Relaxed surfaces of GdTa3O9 (Pnma)

Miller indices refer to the conventional cell with roughly a = 6.5 Å, b = 7.6 Å, c = 12.4 Å. A slab's termination, or an adsorbate's site, needn't be the most stable one. Unless it was free, the lattice is the bulk crystal's, which may come from another functional.

A (001) slab (4 Gd, 36 O and 12 Ta atoms), relaxed in r2SCAN with the first 20 atoms held:
52
Lattice="6.4526 0 0 0 7.6038 0 0 0 27.876" pbc="T T F"
Ta 0 0 11.975
Ta 0 3.802 11.975
O 0.454 1.901 12.307
O 4.562 0.227 12.445
Gd 2.864 1.901 12.368
O 4.562 3.575 12.445
O 0.097 4.13 13.938
O 0.097 7.276 13.938
O 2.551 0.253 14.075
O 2.551 3.548 14.075
O 4.291 5.703 14.117
O 4.519 1.901 14.409
Ta 4.543 3.821 14.641
Ta 4.543 7.585 14.641
Ta 1.316 3.821 15.558
Ta 1.316 7.585 15.558
O 1.292 1.901 15.79
O 5.777 0.253 16.124
O 5.777 3.548 16.124
O 1.064 5.703 16.082
O 3.26 3.703 7.674
O 0.942 0.201 7.794
O 0.56 3.766 7.784
O 5.264 5.805 7.839
O 5.079 1.849 7.875
Ta 5.499 0.105 8.31
Ta 5.1 3.933 8.401
Ta 1.956 3.832 9.055
O 3.811 7.434 9.331
Ta 1.949 0.058 9.394
O 1.72 5.739 9.424
O 2.205 1.989 9.816
O 3.93 4.375 9.884
O 6.292 0.32 10.03
O 6.232 3.514 10.066
O 1.924 7.406 11.455
O 1.878 4.079 11.578
Gd 3.565 5.624 11.681
O 5.995 5.735 11.686
O 3.296 7.339 16.235
O 3.321 4.207 16.257
O 1.298 0.193 17.729
Gd 6.076 1.826 17.777
O 1.308 3.589 17.805
O 3.662 2.016 18.125
Ta 3.304 3.932 18.122
Gd 0.252 5.787 18.272
Ta 3.194 0.06 18.603
O 5.051 4.22 18.704
O 5.11 7.373 18.743
O 2.621 5.651 18.755
O 2.615 0.479 20.188

A (001) slab (4 Gd, 36 O and 12 Ta atoms), relaxed in r2SCAN:
52
Lattice="6.4526 0 0 0 7.6038 0 0 0 26.9586" pbc="T T F"
O 1.51 5.703 7.248
O 2.122 1.901 7.511
Ta 1.943 3.868 7.868
Ta 1.943 7.538 7.868
O 3.68 4.293 8.09
O 3.68 7.112 8.09
O 6.446 0.31 8.407
O 6.446 3.492 8.407
O 1.954 4.088 9.832
O 1.954 7.317 9.832
Gd 3.728 5.703 9.946
O 6.071 5.703 10.082
Ta 6.41 0.05 10.234
Ta 6.41 3.752 10.234
O 0.573 1.901 10.666
O 4.575 0.247 10.767
O 4.575 3.555 10.767
Gd 2.91 1.901 10.901
O 0.115 4.067 12.329
O 0.115 7.338 12.329
O 2.592 0.214 12.414
O 2.592 3.588 12.414
O 4.349 5.703 12.507
O 4.534 1.901 12.788
Ta 4.59 3.835 13.057
Ta 4.59 7.571 13.057
Ta 1.364 3.835 13.901
Ta 1.364 7.571 13.901
O 1.308 1.901 14.171
O 5.818 0.214 14.544
O 5.818 3.588 14.544
O 1.123 5.703 14.451
O 3.341 4.067 14.629
O 3.341 7.338 14.629
Gd 6.136 1.901 16.058
O 1.348 0.247 16.191
O 1.348 3.555 16.191
O 3.799 1.901 16.292
Ta 3.183 0.05 16.724
Ta 3.183 3.752 16.724
O 2.845 5.703 16.876
Gd 0.501 5.703 17.014
O 5.18 4.088 17.127
O 5.18 7.317 17.127
O 3.219 0.31 18.551
O 3.219 3.492 18.551
O 0.454 4.293 18.868
O 0.454 7.112 18.868
Ta 5.169 3.867 19.09
Ta 5.169 7.538 19.09
O 5.348 1.901 19.448
O 4.736 5.703 19.71

A (100) slab (8 Gd, 72 O and 24 Ta atoms), relaxed in r2SCAN with the first 40 atoms held:
104
Lattice="7.6038 0 0 0 12.496 0 0 0 28.3772" pbc="T T F"
O 1.901 2.433 11.847
O 0.227 0.47 11.89
O 3.575 0.47 11.89
Ta 3.821 2.665 11.871
Ta 7.585 2.665 11.871
O 4.029 6.718 12.445
O 7.377 6.718 12.445
O 5.703 8.681 12.488
Ta 0.019 8.913 12.464
Ta 3.783 8.913 12.464
O 1.901 8.39 12.716
O 0.253 4.148 13.105
O 3.548 4.148 13.105
O 5.703 12.165 13.327
Gd 1.901 5.856 13.419
O 0.328 10.533 13.684
O 3.474 10.533 13.684
Ta 0 0 13.781
Ta 3.802 0 13.781
O 4.13 1.963 13.877
O 7.276 1.963 13.877
Gd 5.703 6.64 14.143
O 1.901 0.331 14.235
O 4.055 8.348 14.456
O 7.35 8.348 14.456
O 5.703 4.106 14.845
Ta 3.821 3.583 15.097
Ta 7.585 3.583 15.097
O 1.901 3.815 15.073
O 0.227 5.778 15.116
O 3.575 5.778 15.116
Ta 0.019 9.831 15.69
Ta 3.783 9.831 15.69
O 5.703 10.063 15.715
O 4.029 12.026 15.671
O 7.377 12.026 15.671
O 1.901 10.354 15.943
O 0.253 2.1 16.331
O 3.548 2.1 16.331
O 5.703 6.579 16.553
O 3.933 9.042 7.699
O 7.472 9.042 7.699
Gd 5.703 7.833 8.031
O 5.703 3.516 8.213
O 1.901 3.665 8.193
O 0.027 5.692 8.644
O 3.775 5.692 8.644
Ta 3.808 3.761 8.804
Ta 7.597 3.761 8.804
O 4.127 11.897 9.13
O 7.279 11.897 9.13
Ta 0.014 10.076 9.27
Ta 3.788 10.076 9.27
O 5.703 9.502 9.47
O 1.901 10.518 9.493
O 0.314 2.139 9.778
O 3.488 2.139 9.778
Gd 1.901 0.382 10.192
O 5.703 6.681 10.153
O 0.391 8.214 10.363
O 3.411 8.214 10.363
O 4.128 4.293 10.641
O 7.278 4.293 10.641
Ta 0.02 6.39 10.561
Ta 3.782 6.39 10.561
O 1.901 5.887 10.91
Gd 5.703 12.188 10.927
O 4.079 10.413 11.273
O 7.327 10.413 11.273
O 5.703 2.154 11.523
Gd 1.901 0.505 16.624
O 0.333 8.217 16.863
O 3.469 8.217 16.863
O 4.151 4.3 17.066
O 7.254 4.3 17.066
Ta 3.838 6.22 17.077
Ta 7.568 6.22 17.077
O 1.901 5.902 17.428
Gd 5.703 12.142 17.373
O 4.146 10.347 17.627
O 7.26 10.347 17.627
O 5.703 2.203 18.195
O 0.285 0.17 18.279
O 3.517 0.17 18.279
O 1.901 2.282 18.306
Ta 0.011 2.741 18.552
Ta 3.791 2.741 18.552
O 3.933 6.818 18.911
O 7.473 6.818 18.911
Ta 3.825 8.946 18.892
Ta 7.581 8.946 18.892
O 1.901 8.399 19.289
O 5.703 8.716 19.254
O 0.401 4.23 19.517
O 3.401 4.23 19.517
Gd 1.901 5.905 19.683
O 5.703 12.107 19.911
Ta 0.089 12.362 20.065
Ta 3.713 12.362 20.065
O 0.16 10.332 20.164
O 3.642 10.332 20.164
O 3.967 1.739 20.266
O 7.439 1.739 20.266
O 1.901 12.386 20.753

A (011) slab (8 Gd, 72 O and 24 Ta atoms), relaxed in r2SCAN:
104
Lattice="6.4526 0 0 0 14.6277 0 0 0 28.3715" pbc="T T F"
O 4.486 8.035 7.627
O 1.564 9.908 7.585
O 3.754 1.532 7.843
O 2.096 4.865 8.101
O 0.499 6.953 8.23
Ta 3.102 9.21 8.245
O 6.297 12.184 8.594
O 2.396 13.907 8.563
O 6.03 0.146 8.907
Ta 4.125 0.194 9.005
Gd 3.604 3.41 9.088
O 5.858 3.425 9.128
Ta 5.307 6.994 9.108
O 3.984 10.553 9.183
O 3.92 5.773 9.436
Ta 1.819 6.037 9.448
Gd 0.139 10.225 9.396
O 2.382 8.074 9.468
Ta 0.845 13.455 9.464
O 6.415 5.797 10.32
O 5.416 8.377 10.349
O 1.655 11.663 10.332
O 3.914 1.341 10.434
O 4.146 13.172 10.38
O 1.895 4.196 10.527
Ta 6.413 3.815 10.805
Ta 3.537 11.547 10.962
O 4.541 3.709 11.423
O 5.367 10.951 11.402
O 0.889 13.994 11.362
O 2.307 6.636 11.527
O 6.437 1.987 11.584
O 3.347 9.472 11.74
O 0.814 9.519 11.99
O 2.438 2.291 12.315
Ta 4.474 1.701 12.384
Ta 5.232 9.017 12.386
Ta 1.264 0.82 12.746
Ta 2.08 8.138 12.658
O 2.878 12.004 12.704
O 3.277 0.12 12.815
O 0.469 4.608 12.784
Gd 2.853 4.622 12.761
Gd 0.528 11.886 12.823
O 0.008 7.45 12.904
O 5.723 0.552 13.33
O 4.019 7.798 13.308
O 4.439 2.857 13.864
O 5.346 10.096 13.908
Ta 0.099 5.882 14.112
O 1.372 13.773 14.06
O 1.957 6.472 14.189
O 5.183 12.705 14.183
O 4.598 5.404 14.312
Ta 3.325 13.294 14.26
O 1.213 1.692 14.508
O 2.12 9.08 14.464
O 2.497 3.997 15.042
O 0.792 11.379 15.065
O 3.234 11.727 15.468
Ta 4.49 3.729 15.626
O 0.051 4.428 15.557
Gd 3.755 7.29 15.55
O 3.695 14.568 15.588
Gd 6.079 14.554 15.611
O 6.105 7.172 15.667
Ta 5.306 11.038 15.715
Ta 1.247 2.847 15.989
Ta 2.006 10.159 15.986
O 5.665 2.257 16.057
O 4.04 9.657 16.383
O 0.12 9.704 16.632
O 3.21 2.562 16.788
O 5.533 12.54 16.845
O 1.315 0.839 16.949
O 4.115 5.183 17.01
O 2.141 8.226 16.97
Ta 0.311 7.628 17.41
Ta 3.186 0.733 17.568
O 5.121 0.353 17.845
O 0.687 3.208 17.938
O 0.92 6.004 17.992
O 4.881 7.513 18.039
O 2.189 10.799 18.023
O 3.188 13.379 18.052
Ta 4.071 5.722 18.908
O 5.605 11.1 18.903
Ta 5.044 13.139 18.925
O 0.693 13.402 18.936
Gd 3.366 8.952 18.976
O 2.63 1.123 19.245
O 0.757 8.623 19.189
Gd 0.377 1.139 19.285
Ta 2.08 12.182 19.265
Ta 0.899 4.355 19.367
O 2.804 4.402 19.465
O 5.622 5.27 19.808
O 3.071 6.993 19.778
Ta 6.327 9.966 20.127
O 3.725 12.224 20.142
O 5.321 14.312 20.271
O 0.526 3.017 20.529
O 1.258 11.142 20.745
O 4.791 9.267 20.788
